Relaxed structures from a DFT study of these cases:
- the reaction O-H* + MoO2Cl2 → O-MoO2Cl* + HCl at a full inhibitor layer of butylphosphonic acid (bound by BuPO3H2 + OH* → PC4H10O3* + H2O; 5.4 per nm²), less one molecule per cell, on amorphous Al2O3 with 7.2 OH per nm²
- MoO2Cl2 adsorbed on a full inhibitor layer of butylphosphonic acid (bound by BuPO3H2 + OH* → PC4H10O3* + H2O; 5.4 per nm²), less one molecule per cell, on amorphous Al2O3 with 7.2 OH per nm²
- the reaction [C4H9O3P]H* + MoO2Cl2 → [C4H9O3P]MoO2Cl* + HCl at a full inhibitor layer of butylphosphonic acid (bound by BuPO3H2 + OH* → PC4H10O3* + H2O; 5.4 per nm²), less one molecule per cell, on amorphous Al2O3 with 7.2 OH per nm²
- the reaction O-H* + MoO2Cl2 → O-MoO2Cl* + HCl at a full inhibitor layer of butylphosphonic acid (bound by BuPO3H2 + OH* → PC4H10O3* + H2O; 5.4 per nm²) on amorphous Al2O3 with 7.2 OH per nm²
- the reaction [C4H9O3P]H* + MoO2Cl2 → [C4H9O3P]MoOCl2(OH)* at a full inhibitor layer of butylphosphonic acid (bound by BuPO3H2 + OH* → PC4H10O3* + H2O; 5.4 per nm²) on amorphous Al2O3 with 7.2 OH per nm²
- MoO2Cl2 adsorbed on a full inhibitor layer of butylphosphonic acid (bound by BuPO3H2 + OH* → PC4H10O3* + H2O; 5.4 per nm²) on amorphous Al2O3 with 7.2 OH per nm²

They can include metastable forms and reference structures, such as a clean host or a free molecule. Learned potentials proposed many of the starting structures, and made any amorphous part.

A slab (Al36C20H59O71P5), relaxed in r2SCAN+rVV10 with the first 52 atoms held:
191
Lattice="10.3634 0 0 -0.0736 10.699 0 0 0 32.5" pbc="T T F"
H 0.559 4.656 6
H 9.607 0.713 6.199
H 5.632 10.403 6.731
O 0.467 5.129 6.829
O 9.748 10.666 6.761
H 9.216 6.821 7.071
O 5.081 10.394 7.52
H 5.85 3.325 7.611
H 1.074 0.032 7.696
O 8.667 6.339 7.703
O 9.895 2.857 7.856
O 7.309 9.059 7.923
O 7.394 1.112 8.008
O 5.21 2.731 8.013
O 2.407 3.369 8.13
Al 9.449 4.684 8.081
Al 1.776 5.05 8.104
O 2.843 6.349 8.106
Al 8.641 10.293 8.097
O 1.708 0.529 8.281
Al 1.059 2.227 8.485
Al 5.694 1.061 8.626
O 7.882 4.029 8.639
O 9.609 8.793 8.656
Al 8.473 2.212 8.85
Al 5.698 9.097 8.78
Al 8.071 7.672 8.858
O 3.776 9.044 9.201
Al 3.864 3.176 9.336
O 0.419 4.942 9.326
O 9.387 0.712 9.424
Al 3.141 7.388 9.432
O 4.031 1.361 9.509
O 6.329 7.542 9.528
Al 2.936 10.63 9.5
O 5.972 10.427 9.972
Al 6.879 4.149 10.114
O 0.801 2.328 10.245
O 5.134 4.168 10.174
Al 10.305 8.272 10.16
O 1.593 7.613 10.329
O 9.011 7.104 10.36
O 7.605 2.534 10.503
O 2.728 4.054 10.619
Al 0.226 0.58 10.739
O 4.096 6.629 10.674
Al 0.954 4.024 10.781
O 1.936 10.629 10.955
O 7.274 5.504 11.122
Al 5.875 6.843 11.183
O 9.971 9.604 11.252
Al 4.009 4.947 11.604
Al 8.905 5.932 11.708
Al 5.865 10.254 11.701
O 10.024 4.505 11.928
Al 8.215 1.961 12.066
Al 1.981 7.247 12.083
O 6.224 8.522 12.192
O 9.861 1.343 12.267
O 4.414 0.206 12.381
O 7.156 0.567 12.57
O 2.441 5.587 12.567
O 5.265 5.899 12.635
Al 2.553 10.357 12.633
O 4.595 3.476 12.661
O 0.289 7.442 12.663
Al 10.08 9.141 12.902
O 2.789 8.541 13.028
Al 4.125 1.851 13.165
O 7.718 3.246 13.22
O 2.45 1.455 13.336
O 0.915 10.253 13.411
O 8.6 5.973 13.461
Al 0.704 1.284 13.801
Al 6.043 3.6 13.774
Al 6.978 8.576 13.829
O 8.702 8.668 13.838
Al 9.438 4.349 13.855
Al 6.844 0.835 14.327
O 5.495 1.948 14.343
Al 2.138 5.275 14.302
Al 5.002 6.18 14.307
O 10.297 2.774 14.378
Al 9.787 6.996 14.406
O 0.438 5.456 14.574
O 3.338 6.586 14.746
O 6.175 7.375 14.836
O 6.204 9.92 14.765
Al 2.603 8.237 14.919
O 2.866 3.898 15.104
O 5.703 4.758 15.072
O 0.824 8.126 15.077
O 3.401 9.914 15.213
O 8.156 1.144 15.346
H 2.769 10.591 15.544
O 0.802 0.551 15.629
O 8.564 4.108 15.565
Al 9.16 2.481 15.721
H 6.612 7.052 15.705
O 9.022 7.262 16.037
H 0.502 8.345 15.961
Al 5.011 9.921 16.056
H 8.894 4.608 16.387
H 8.606 10.544 16.423
O 2.922 1.855 16.591
P 3.066 3.354 16.552
O 2.76 7.965 16.802
H 4.273 1.282 16.86
Al 5.77 4.895 16.906
P 0.169 0.582 17.004
O 5.106 0.689 16.973
O 6.999 6.265 16.96
O 4.458 3.665 17.116
O 9.29 10.222 17.068
O 5.135 8.604 17.186
O 9.94 1.99 17.253
H 1.902 5.276 17.34
P 8.5 6.561 17.297
H 0.889 3.853 17.412
O 4.505 6.175 17.371
C 1.896 4.214 17.609
P 4.02 7.597 17.586
O 9.283 5.34 17.672
H 5.828 1.053 17.759
O 6.824 3.873 17.944
H 2.177 0.577 18.235
H 1.317 9.694 18.208
C 1.218 0.069 18.35
H 7.738 8.466 18.542
H 9.476 8.262 18.607
O 6.642 1.422 18.654
C 8.527 7.72 18.672
P 6.688 2.869 19.081
C 2.253 4.04 19.083
H 2.431 2.976 19.298
H 4.62 3.339 19.339
H 3.191 4.572 19.284
C 3.605 7.819 19.308
H 2.656 7.288 19.45
H 3.39 8.884 19.441
H 8.917 3.009 19.485
C 0.595 0.349 19.721
H 0.233 4.109 19.798
H 9.861 10.66 19.756
H 0.517 1.433 19.865
O 5.388 3.261 19.931
H 1.062 5.633 19.894
C 1.197 4.556 20.049
C 8.438 7.006 20.019
H 9.218 6.24 20.05
H 7.485 6.47 20.105
C 8.071 3.11 20.174
H 4.871 6.291 20.153
H 5.566 7.905 20.201
C 4.632 7.347 20.328
H 8.065 4.153 20.502
H 1.386 9.347 20.703
H 2.454 0.09 20.772
C 1.345 10.433 20.848
H 8.085 1.116 20.987
H 9.465 8.604 21.01
C 8.611 7.946 21.205
C 8.202 2.143 21.348
H 7.74 8.607 21.292
C 1.57 4.265 21.495
H 9.224 2.219 21.735
H 1.684 3.189 21.654
H 2.525 4.728 21.759
H 3.152 6.998 21.84
C 4.112 7.521 21.751
H 3.897 8.58 21.929
H 6.201 2.323 22.131
C 0.868 0.041 22.233
H 0.815 4.627 22.195
H 10.116 10.423 22.324
H 0.902 1.113 22.442
C 7.23 2.401 22.492
H 9.792 6.646 22.464
C 8.846 7.191 22.507
H 5.337 5.957 22.611
H 8.055 6.458 22.688
H 7.354 3.433 22.84
C 5.083 7.003 22.8
H 6.012 7.577 22.787
H 1.37 10.232 23.009
H 7.287 0.404 23.33
H 8.885 7.86 23.369
C 7.453 1.436 23.649
H 4.664 7.071 23.805
H 8.478 1.502 24.024
H 6.779 1.639 24.482

A slab (Al36C20H59O71P5), relaxed in r2SCAN+rVV10 with the first 52 atoms held:
191
Lattice="10.3634 0 0 -0.0736 10.699 0 0 0 32.5" pbc="T T F"
H 0.559 4.656 6
H 9.607 0.713 6.199
H 5.632 10.403 6.731
O 0.467 5.129 6.829
O 9.748 10.666 6.761
H 9.216 6.821 7.071
O 5.081 10.394 7.52
H 5.85 3.325 7.611
H 1.074 0.032 7.696
O 8.667 6.339 7.703
O 9.895 2.857 7.856
O 7.309 9.059 7.923
O 7.394 1.112 8.008
O 5.21 2.731 8.013
O 2.407 3.369 8.13
Al 9.449 4.684 8.081
Al 1.776 5.05 8.104
O 2.843 6.349 8.106
Al 8.641 10.293 8.097
O 1.708 0.529 8.281
Al 1.059 2.227 8.485
Al 5.694 1.061 8.626
O 7.882 4.029 8.639
O 9.609 8.793 8.656
Al 8.473 2.212 8.85
Al 5.698 9.097 8.78
Al 8.071 7.672 8.858
O 3.776 9.044 9.201
Al 3.864 3.176 9.336
O 0.419 4.942 9.326
O 9.387 0.712 9.424
Al 3.141 7.388 9.432
O 4.031 1.361 9.509
O 6.329 7.542 9.528
Al 2.936 10.63 9.5
O 5.972 10.427 9.972
Al 6.879 4.149 10.114
O 0.801 2.328 10.245
O 5.134 4.168 10.174
Al 10.305 8.272 10.16
O 1.593 7.613 10.329
O 9.011 7.104 10.36
O 7.605 2.534 10.503
O 2.728 4.054 10.619
Al 0.226 0.58 10.739
O 4.096 6.629 10.674
Al 0.954 4.024 10.781
O 1.936 10.629 10.955
O 7.274 5.504 11.122
Al 5.875 6.843 11.183
O 9.971 9.604 11.252
Al 4.009 4.947 11.604
Al 8.899 5.911 11.687
Al 5.812 10.236 11.698
O 10.051 4.501 11.929
Al 8.166 1.959 12.094
Al 2.018 7.282 12.088
O 6.224 8.507 12.198
O 9.828 1.366 12.259
O 4.35 0.193 12.374
O 7.103 0.545 12.539
O 2.478 5.612 12.532
O 5.279 5.879 12.642
O 4.537 3.442 12.653
O 0.329 7.494 12.663
Al 2.483 10.371 12.663
Al 10.058 9.168 12.899
O 2.774 8.577 13.072
Al 4.052 1.824 13.157
O 7.648 3.221 13.257
O 2.365 1.471 13.371
O 8.694 5.96 13.443
O 0.844 10.292 13.457
Al 0.548 1.33 13.823
Al 5.979 3.522 13.763
Al 9.634 4.413 13.826
Al 7.003 8.552 13.829
O 8.732 8.629 13.867
Al 6.791 0.782 14.296
O 5.419 1.869 14.337
Al 2.275 5.29 14.262
Al 9.901 7.025 14.332
Al 5.108 6.1 14.353
O 10.139 2.819 14.46
O 0.597 5.506 14.489
O 3.443 6.577 14.703
O 6.314 7.28 14.829
O 6.236 9.858 14.783
Al 2.685 8.2 14.981
O 8.223 1.132 15.119
O 2.869 3.851 15.075
O 5.726 4.643 15.066
O 0.892 8.13 15.13
O 3.539 9.812 15.336
O 0.765 0.642 15.686
O 8.948 4.506 15.726
H 6.718 6.987 15.687
H 2.971 10.518 15.685
Al 8.746 2.667 15.829
H 1.929 1.396 16.041
O 9.148 6.971 15.984
H 0.617 8.189 16.053
H 8.471 10.643 16.094
Al 5.159 9.853 16.205
O 2.855 1.684 16.357
P 3.138 3.214 16.454
P 8.637 5.715 16.669
O 7.208 3.085 16.783
O 2.812 7.776 16.839
O 9.065 10.218 16.809
H 5.342 1.416 16.861
O 4.558 3.255 16.92
O 7.142 5.873 16.919
P 10.267 0.585 16.97
Al 5.897 4.49 17.02
O 5.213 8.387 17.14
O 5.472 0.52 17.202
O 9.721 1.994 17.214
O 4.577 5.944 17.19
H 1.028 3.613 17.36
P 4.118 7.349 17.535
H 2.108 5.006 17.559
H 7.432 2.718 17.682
C 2.037 3.917 17.653
H 0.105 5.313 18.08
H 1.167 9.695 18.056
C 9.427 5.564 18.251
C 0.791 10.686 18.343
H 8.807 7.655 18.408
H 1.739 0.632 18.459
H 8.969 4.721 18.781
H 5.422 1.332 18.901
O 5.969 4.277 18.873
C 9.298 6.901 19.029
H 2.615 2.388 19.078
C 2.362 3.452 19.078
H 10.306 7.289 19.221
O 7.774 2.56 19.336
C 3.846 7.531 19.294
H 3.271 3.956 19.419
H 3.421 8.531 19.431
H 9.453 9.995 19.48
H 0.289 3.251 19.607
H 3.08 6.806 19.595
C -0.02 10.61 19.64
O 5.322 1.926 19.679
P 6.427 3.079 19.728
H 5.904 7.999 19.68
H 10.049 0.909 19.902
C 1.197 3.7 20.026
H 5.474 6.319 19.953
H 1.006 4.777 20.078
H 7.58 6.296 20.142
C 5.13 7.346 20.098
C 8.537 6.783 20.346
H 1.117 9.011 20.523
H 8.3 7.793 20.698
C 0.808 10.032 20.781
H 1.734 10.61 20.882
H 9.424 4.978 21.165
H 1.695 2.104 21.406
C 1.432 3.165 21.429
C 9.278 6.025 21.436
C 6.394 3.583 21.45
H 7.042 4.462 21.516
H 4.511 4.635 21.462
H 3.728 9.432 21.478
H 5.457 9.763 21.452
H 10.264 6.463 21.624
C 4.977 7.65 21.585
H 2.245 3.694 21.925
C 4.69 9.116 21.886
H 6.895 2.784 22.006
H 4.415 2.976 22.023
H 0.537 3.273 22.046
H 4.185 7.021 22.008
H 9.509 9.428 22.033
C 5.03 3.879 22.062
H 5.903 7.352 22.09
C 0.056 10.027 22.103
H 10.2 0.342 22.384
H 8.724 6.046 22.378
H 0.666 9.616 22.91
H 4.662 9.3 22.962
C 5.15 4.367 23.502
H 5.767 5.273 23.52
H 3.24 5.396 23.593
H 5.694 3.618 24.087
H 3.194 3.746 24.208
C 3.805 4.649 24.157
H 3.927 5.027 25.174

A slab (Al36C20Cl2H59MoO73P5), relaxed in r2SCAN+rVV10 with the first 52 atoms held:
196
Lattice="10.3634 0 0 -0.0736 10.699 0 0 0 32.5" pbc="T T F"
H 0.559 4.656 6
H 9.607 0.713 6.199
H 5.632 10.403 6.731
O 0.467 5.129 6.829
O 9.748 10.666 6.761
H 9.216 6.821 7.071
O 5.081 10.394 7.52
H 5.85 3.325 7.611
H 1.074 0.032 7.696
O 8.667 6.339 7.703
O 9.895 2.857 7.856
O 7.309 9.059 7.923
O 7.394 1.112 8.008
O 5.21 2.731 8.013
O 2.407 3.369 8.13
Al 9.449 4.684 8.081
Al 1.776 5.05 8.104
O 2.843 6.349 8.106
Al 8.641 10.293 8.097
O 1.708 0.529 8.281
Al 1.059 2.227 8.485
Al 5.694 1.061 8.626
O 7.882 4.029 8.639
O 9.609 8.793 8.656
Al 8.473 2.212 8.85
Al 5.698 9.097 8.78
Al 8.071 7.672 8.858
O 3.776 9.044 9.201
Al 3.864 3.176 9.336
O 0.419 4.942 9.326
O 9.387 0.712 9.424
Al 3.141 7.388 9.432
O 4.031 1.361 9.509
O 6.329 7.542 9.528
Al 2.936 10.63 9.5
O 5.972 10.427 9.972
Al 6.879 4.149 10.114
O 0.801 2.328 10.245
O 5.134 4.168 10.174
Al 10.305 8.272 10.16
O 1.593 7.613 10.329
O 9.011 7.104 10.36
O 7.605 2.534 10.503
O 2.728 4.054 10.619
Al 0.226 0.58 10.739
O 4.096 6.629 10.674
Al 0.954 4.024 10.781
O 1.936 10.629 10.955
O 7.274 5.504 11.122
Al 5.875 6.843 11.183
O 9.971 9.604 11.252
Al 4.009 4.947 11.604
Al 8.897 5.911 11.694
Al 5.799 10.232 11.693
O 10.061 4.507 11.934
Al 8.152 1.959 12.103
Al 2.035 7.29 12.102
O 6.218 8.503 12.184
O 9.823 1.375 12.26
O 4.339 0.189 12.373
O 7.084 0.541 12.53
O 2.492 5.614 12.548
O 5.277 5.881 12.62
O 4.533 3.436 12.654
O 0.34 7.489 12.664
Al 2.47 10.377 12.663
Al 10.067 9.165 12.899
O 2.773 8.599 13.104
Al 4.044 1.822 13.151
O 7.614 3.218 13.262
O 2.36 1.471 13.38
O 8.709 5.94 13.464
O 0.831 10.305 13.469
Al 0.541 1.34 13.83
Al 5.955 3.501 13.795
Al 9.678 4.424 13.821
Al 7.015 8.538 13.802
O 8.738 8.609 13.847
Al 6.764 0.764 14.285
O 5.39 1.844 14.35
Al 2.299 5.284 14.283
Al 5.088 6.13 14.311
Al 9.918 7.029 14.338
O 10.124 2.832 14.462
O 0.618 5.508 14.5
O 3.441 6.597 14.708
O 6.323 7.27 14.793
O 6.257 9.828 14.775
O 8.234 1.121 15.042
O 5.608 4.656 15.044
Al 2.689 8.216 15.04
O 2.883 3.826 15.096
O 0.888 8.164 15.123
O 3.64 9.779 15.486
H 6.741 6.889 15.626
O 0.793 0.732 15.709
H 3.157 10.6 15.679
Al 8.725 2.654 15.807
H 8.558 10.609 15.846
O 9.024 4.482 15.872
O 9.171 6.973 15.985
H 0.571 8.283 16.028
H 1.922 1.372 16.122
Al 5.307 9.672 16.275
O 2.859 1.687 16.462
O 7.077 3.059 16.543
P 3.113 3.231 16.502
O 9.131 10.124 16.554
P 8.63 5.745 16.69
O 7.108 5.861 16.765
P 10.221 0.537 16.94
O 2.753 7.701 16.851
H 6.715 2.275 16.988
O 4.515 3.267 17.05
Al 5.849 4.513 16.952
O 5.171 8.18 17.141
O 9.579 1.902 17.228
O 4.477 5.816 17.245
O 6.06 0.096 17.393
H 0.957 3.566 17.426
H 1.905 5.059 17.383
C 1.947 3.992 17.625
P 4.028 7.228 17.58
H 1.741 10.579 18.1
C 0.681 10.613 18.349
H 3.964 1.262 18.391
H 10.302 5.675 18.392
C 9.218 5.787 18.367
H 0.351 9.574 18.434
H 7.805 7.433 18.523
H 9.475 7.904 18.679
O 6.272 4.416 18.808
H 8.773 4.933 18.877
C 8.756 7.135 18.972
O 6.715 1.969 19.084
C 2.406 3.756 19.06
O 8.253 10.259 19.11
H 2.576 2.691 19.209
H 3.38 4.224 19.194
Mo 6.603 10.587 19.194
H 2.549 7.021 19.342
C 3.587 7.375 19.312
Cl 3.85 0.532 19.455
H 3.551 8.448 19.514
O 5.937 9.084 19.599
C 0.505 0.641 19.683
H 9.892 1.125 19.666
H 1.245 1.429 19.816
P 6.453 3.287 19.794
H 0.459 3.805 19.973
C 1.455 4.235 20.138
H 1.342 5.32 20.064
H 4.374 5.571 20.166
H 5.465 6.935 20.269
C 4.418 6.642 20.359
C 8.561 7.162 20.484
O 5.11 3.182 20.635
H 8.483 4.294 20.589
H 10.133 9.566 20.648
H 8.191 8.16 20.735
H 7.754 6.473 20.751
H 1.476 9.899 20.902
C 0.484 10.367 20.852
C 7.769 3.58 21
H 0.299 7.436 20.97
H 8.29 2.624 21.094
H 5.129 2.367 21.171
H 10.076 5.799 21.243
C 9.802 6.851 21.307
C 1.958 3.866 21.527
Cl 6.52 0.479 21.588
H 2.074 2.783 21.617
H 3.66 9.084 21.638
H 2.933 4.313 21.719
H 2.852 6.696 21.841
C 3.924 6.923 21.779
C 0.209 0.314 22.184
H 9.56 0.724 22.154
H 5.241 8.594 22.212
H 1.269 4.194 22.308
H 6.851 5.043 22.309
C 4.18 8.346 22.256
H 0.898 1.123 22.435
C 7.305 4.048 22.381
H 9.64 7.083 22.362
H 4.42 6.223 22.46
H 6.524 3.38 22.753
H 9.265 4.687 23.006
H 0.171 10.284 22.996
H 3.836 8.485 23.283
C 8.45 4.066 23.387
H 8.852 3.05 23.478
H 7.633 5.601 24.68
C 8.008 4.577 24.751
H 7.205 3.959 25.159
H 8.831 4.571 25.467

A slab (Al36C20ClH58MoO73P5), relaxed in r2SCAN+rVV10 with the first 52 atoms held:
194
Lattice="10.3634 0 0 -0.0736 10.699 0 0 0 32.5" pbc="T T F"
H 0.559 4.656 6
H 9.607 0.713 6.199
H 5.632 10.403 6.731
O 0.467 5.129 6.829
O 9.748 10.666 6.761
H 9.216 6.821 7.071
O 5.081 10.394 7.52
H 5.85 3.325 7.611
H 1.074 0.032 7.696
O 8.667 6.339 7.703
O 9.895 2.857 7.856
O 7.309 9.059 7.923
O 7.394 1.112 8.008
O 5.21 2.731 8.013
O 2.407 3.369 8.13
Al 9.449 4.684 8.081
Al 1.776 5.05 8.104
O 2.843 6.349 8.106
Al 8.641 10.293 8.097
O 1.708 0.529 8.281
Al 1.059 2.227 8.485
Al 5.694 1.061 8.626
O 7.882 4.029 8.639
O 9.609 8.793 8.656
Al 8.473 2.212 8.85
Al 5.698 9.097 8.78
Al 8.071 7.672 8.858
O 3.776 9.044 9.201
Al 3.864 3.176 9.336
O 0.419 4.942 9.326
O 9.387 0.712 9.424
Al 3.141 7.388 9.432
O 4.031 1.361 9.509
O 6.329 7.542 9.528
Al 2.936 10.63 9.5
O 5.972 10.427 9.972
Al 6.879 4.149 10.114
O 0.801 2.328 10.245
O 5.134 4.168 10.174
Al 10.305 8.272 10.16
O 1.593 7.613 10.329
O 9.011 7.104 10.36
O 7.605 2.534 10.503
O 2.728 4.054 10.619
Al 0.226 0.58 10.739
O 4.096 6.629 10.674
Al 0.954 4.024 10.781
O 1.936 10.629 10.955
O 7.274 5.504 11.122
Al 5.875 6.843 11.183
O 9.971 9.604 11.252
Al 4.009 4.947 11.604
Al 8.897 5.912 11.692
Al 5.808 10.239 11.699
O 10.049 4.498 11.927
Al 8.163 1.96 12.097
Al 2.025 7.279 12.091
O 6.221 8.505 12.185
O 9.829 1.373 12.263
O 4.345 0.194 12.377
O 7.101 0.546 12.539
O 2.481 5.605 12.538
O 5.276 5.887 12.624
O 4.54 3.44 12.656
O 0.327 7.48 12.652
Al 2.477 10.378 12.665
Al 10.065 9.163 12.9
O 2.765 8.588 13.076
Al 4.051 1.824 13.166
O 7.648 3.223 13.265
O 2.36 1.476 13.378
O 8.692 5.935 13.459
O 0.836 10.299 13.471
Al 0.543 1.332 13.839
Al 5.976 3.51 13.783
Al 9.643 4.398 13.812
Al 7.01 8.537 13.808
O 8.734 8.609 13.851
Al 6.791 0.771 14.3
O 5.418 1.858 14.34
Al 2.283 5.275 14.274
Al 5.082 6.131 14.32
Al 9.913 7.01 14.322
O 10.116 2.817 14.474
O 0.599 5.485 14.48
O 3.427 6.591 14.689
O 6.3 7.287 14.817
O 6.242 9.837 14.758
O 5.649 4.666 15.035
Al 2.673 8.206 14.996
O 8.23 1.102 15.124
O 2.894 3.849 15.109
O 0.881 8.147 15.105
O 3.573 9.8 15.379
H 6.731 6.913 15.645
O 0.773 0.699 15.72
H 3.042 10.531 15.736
Al 8.734 2.653 15.842
O 9.018 4.481 15.88
O 9.193 6.972 15.977
H 0.58 8.234 16.019
H 1.983 1.396 16.083
H 8.508 10.6 16.077
Al 5.211 9.75 16.198
O 2.917 1.678 16.384
P 3.143 3.22 16.5
O 7.083 3.065 16.561
P 8.656 5.752 16.699
O 7.138 5.894 16.796
O 2.768 7.736 16.823
O 9.104 10.182 16.792
H 6.625 2.264 16.866
Al 5.876 4.545 16.935
P 10.264 0.586 16.994
O 4.533 3.32 17.051
O 5.774 0.355 17.22
O 4.551 5.907 17.175
O 5.156 8.321 17.19
O 9.638 1.963 17.264
H 0.965 3.545 17.358
H 1.981 4.984 17.527
C 1.961 3.895 17.648
P 4.047 7.291 17.559
H 1.085 9.695 18.161
C 0.856 0.028 18.378
H 1.784 0.6 18.441
H -0.025 5.49 18.371
C 9.292 5.789 18.358
H 8.314 7.747 18.351
H 10.014 7.788 18.748
O 6.32 4.442 18.794
H 8.722 5.058 18.934
C 9.09 7.223 18.914
Mo 5.621 0.17 19.104
H 2.564 2.41 19.101
C 2.332 3.482 19.072
O 6.484 1.964 19.166
O 3.919 10.373 19.186
H 3.259 3.983 19.35
H 2.798 6.544 19.34
C 3.598 7.297 19.289
H 3.142 8.267 19.494
O 6.568 9.57 19.459
H 9.384 10.312 19.573
C 0.068 0.104 19.69
P 6.34 3.347 19.825
H 0.306 3.369 19.782
H 10.222 1.153 19.924
H 5.244 6.087 19.947
C 1.267 3.783 20.112
H 1.13 4.867 20.179
C 4.693 6.96 20.299
H 5.402 7.79 20.347
C 8.697 7.274 20.384
H 7.731 6.768 20.494
O 4.993 3.415 20.635
H 8.583 3.786 20.553
H 8.506 8.319 20.641
H 0.915 9.099 20.589
C 0.765 10.156 20.833
H 1.77 10.589 20.893
C 7.662 3.455 21.041
H 4.886 2.575 21.159
H 9.816 5.6 21.202
H 0.341 7.119 21.206
H 7.823 2.413 21.338
C 9.714 6.677 21.343
H 1.811 2.151 21.43
C 1.642 3.23 21.479
Cl 5.383 0.671 21.588
H 3.411 5.853 21.623
C 4.13 6.68 21.69
H 2.563 3.688 21.844
H 2.615 8.241 21.771
H 7.285 5.35 22.028
H 9.408 9.859 22.124
H 0.861 3.413 22.218
C 0.049 10.287 22.168
C 7.343 4.288 22.284
H 4.943 6.319 22.328
C 3.476 7.891 22.343
H 9.422 6.842 22.383
H 4.178 8.725 22.411
H 0.02 0.639 22.452
H 6.354 4.01 22.658
H 9.361 4.343 23.04
H 0.599 9.78 22.964
C 8.363 4.077 23.397
H 3.126 7.657 23.351
H 8.397 3.011 23.647
H 8.003 5.961 24.411
C 8.028 4.892 24.638
H 7.047 4.617 25.033
H 8.762 4.736 25.429
